Relaxed structures: Ir(111) on Ga2O3(010) (β-gallia structure)

The metal film is strained to fit the substrate, and the learned potential PET-MAD placed it. DFT then relaxed the substrate's upper half and the film's two nearest planes, with the rest of the film rigid.

The substrate's slab alone (48 Ga and 72 O atoms), relaxed in r2SCAN+rVV10:
120
Lattice="-1.3679 5.6304 0 -23.0365 -5.6304 0 0 0 27.3632" pbc="T T F"
O -24.006 -1.414 5.524
O -11.804 -1.414 5.524
O -20.525 -0.578 5.501
O -8.323 -0.578 5.501
O -16.081 0.574 5.5
O -3.879 0.575 5.5
O -12.6 1.412 5.524
O -0.398 1.412 5.524
O -19.581 -3.049 5.566
O -15.657 -2.587 5.566
O -8.747 2.581 5.566
O -4.823 3.044 5.566
Ga -18.702 -4.513 5.842
Ga -16.534 -1.121 5.843
Ga -22.324 -0.947 5.85
Ga -10.122 -0.947 5.85
Ga -14.282 0.945 5.85
Ga -2.08 0.945 5.85
Ga -7.867 1.117 5.842
Ga -5.7 4.509 5.843
Ga -22.439 -3.985 7.02
Ga -12.8 -1.646 7.02
Ga -11.604 1.645 7.02
Ga -1.965 3.984 7.02
Ga -15.487 -3.667 7.068
Ga -19.751 -1.966 7.067
O -17.896 -1.298 7.073
O -5.693 -1.298 7.073
O -18.71 1.295 7.074
O -6.508 1.295 7.074
Ga -4.653 1.963 7.068
Ga -8.916 3.665 7.067
O -21.756 -2.232 7.177
O -9.554 -2.232 7.177
O -14.159 -0.401 7.186
O -1.957 -0.401 7.186
O -22.448 0.399 7.186
O -10.246 0.399 7.186
O -14.849 2.23 7.177
O -2.647 2.23 7.177
O -23.347 -4.171 8.649
O -19.561 -3.133 8.649
O -15.678 -2.498 8.649
O -11.892 -1.46 8.649
Ga -16.916 -1.15 8.649
Ga -4.714 -1.149 8.649
Ga -22.253 -0.875 8.649
Ga -10.05 -0.875 8.649
O -20.263 -0.622 8.649
O -8.061 -0.622 8.649
O -16.343 0.622 8.649
O -4.141 0.622 8.649
Ga -14.354 0.874 8.649
Ga -2.152 0.874 8.649
Ga -19.691 1.15 8.649
Ga -7.489 1.15 8.649
O -12.513 1.46 8.649
O -8.727 2.498 8.649
O -4.843 3.133 8.649
O -1.057 4.171 8.649
Ga -22.348 -3.972 10.142
Ga -15.464 -3.692 10.11
Ga -19.775 -1.939 10.109
Ga -12.889 -1.661 10.142
Ga -11.514 1.659 10.142
Ga -4.63 1.939 10.11
Ga -8.941 3.692 10.109
Ga -2.055 3.969 10.142
O -21.763 -2.199 10.19
O -9.561 -2.199 10.19
O -17.939 -1.361 10.161
O -5.736 -1.361 10.161
O -14.079 -0.27 10.191
O -1.877 -0.27 10.191
O -22.528 0.269 10.191
O -10.326 0.269 10.191
O -18.669 1.36 10.161
O -6.466 1.36 10.161
O -14.844 2.198 10.19
O -2.642 2.198 10.19
O -19.576 -3.212 11.593
O -15.664 -2.42 11.594
O -20.268 -0.577 11.609
O -8.066 -0.577 11.609
O -16.339 0.575 11.61
O -4.137 0.575 11.61
O -8.741 2.419 11.593
O -4.829 3.21 11.594
O -23.309 -4.104 11.739
O -11.931 -1.528 11.741
O -12.474 1.526 11.739
O -1.097 4.102 11.741
Ga -17.015 -1.172 11.786
Ga -4.813 -1.172 11.786
Ga -22.278 -0.876 11.776
Ga -10.076 -0.876 11.776
Ga -14.329 0.873 11.775
Ga -2.127 0.873 11.775
Ga -19.592 1.171 11.786
Ga -7.39 1.171 11.786
Ga -15.546 -3.769 12.923
Ga -19.693 -1.863 12.923
Ga -4.712 1.861 12.923
Ga -8.859 3.767 12.923
Ga -21.94 -3.932 12.951
Ga -13.301 -1.701 12.951
Ga -11.105 1.698 12.951
Ga -2.467 3.93 12.951
O -21.495 -2.228 13.281
O -9.293 -2.228 13.281
O -18.015 -1.404 13.276
O -5.813 -1.404 13.276
O -14.177 -0.242 13.257
O -1.974 -0.242 13.257
O -22.43 0.24 13.257
O -10.228 0.24 13.257
O -18.593 1.404 13.276
O -6.391 1.404 13.276
O -15.113 2.227 13.282
O -2.911 2.227 13.282

The strained film alone (80 Ir atoms), relaxed in r2SCAN+rVV10:
80
Lattice="-1.3679 5.6304 0 -23.0365 -5.6304 0 0 0 27.3632" pbc="T T F"
Ir -19.397 -4.353 15.705
Ir -22.043 -3.508 15.705
Ir -14.79 -3.227 15.705
Ir -17.435 -2.382 15.705
Ir -10.182 -2.101 15.705
Ir -20.081 -1.538 15.705
Ir -12.828 -1.256 15.705
Ir -5.575 -0.975 15.705
Ir -22.727 -0.693 15.705
Ir -15.474 -0.412 15.705
Ir -8.221 -0.13 15.705
Ir -0.968 0.151 15.705
Ir -18.119 0.433 15.705
Ir -10.866 0.714 15.705
Ir -3.613 0.996 15.705
Ir -13.512 1.559 15.705
Ir -6.259 1.84 15.705
Ir -8.905 2.685 15.705
Ir -1.652 2.967 15.705
Ir -4.297 3.811 15.705
Ir -22.443 -5.094 17.825
Ir -17.835 -3.968 17.825
Ir -20.481 -3.124 17.825
Ir -13.228 -2.842 17.825
Ir -23.127 -2.279 17.825
Ir -15.874 -1.998 17.825
Ir -8.621 -1.716 17.825
Ir -18.519 -1.153 17.825
Ir -11.266 -0.871 17.825
Ir -4.013 -0.59 17.825
Ir -21.165 -0.308 17.825
Ir -13.912 -0.027 17.825
Ir -6.659 0.255 17.825
Ir -16.558 0.818 17.825
Ir -9.305 1.099 17.825
Ir -2.052 1.381 17.825
Ir -11.95 1.944 17.825
Ir -4.697 2.225 17.825
Ir -7.343 3.07 17.825
Ir -2.736 4.196 17.825
Ir -20.886 -4.712 19.964
Ir -16.279 -3.586 19.964
Ir -18.924 -2.741 19.964
Ir -11.671 -2.46 19.964
Ir -21.57 -1.897 19.964
Ir -14.317 -1.615 19.964
Ir -7.064 -1.334 19.964
Ir -16.963 -0.771 19.964
Ir -9.71 -0.489 19.964
Ir -2.457 -0.208 19.964
Ir -19.608 0.074 19.964
Ir -12.355 0.355 19.964
Ir -5.102 0.637 19.964
Ir -15.001 1.2 19.964
Ir -7.748 1.481 19.964
Ir -0.495 1.763 19.964
Ir -10.394 2.326 19.964
Ir -3.141 2.608 19.964
Ir -5.786 3.452 19.964
Ir -1.179 4.578 19.964
Ir -19.35 -4.337 22.178
Ir -21.996 -3.492 22.178
Ir -14.743 -3.211 22.178
Ir -17.389 -2.366 22.178
Ir -10.136 -2.084 22.178
Ir -20.034 -1.521 22.178
Ir -12.781 -1.24 22.178
Ir -5.528 -0.958 22.178
Ir -22.68 -0.677 22.178
Ir -15.427 -0.395 22.178
Ir -8.174 -0.114 22.178
Ir -0.921 0.168 22.178
Ir -18.073 0.449 22.178
Ir -10.82 0.731 22.178
Ir -3.567 1.012 22.178
Ir -13.465 1.575 22.178
Ir -6.212 1.857 22.178
Ir -8.858 2.701 22.178
Ir -1.605 2.983 22.178
Ir -4.251 3.827 22.178
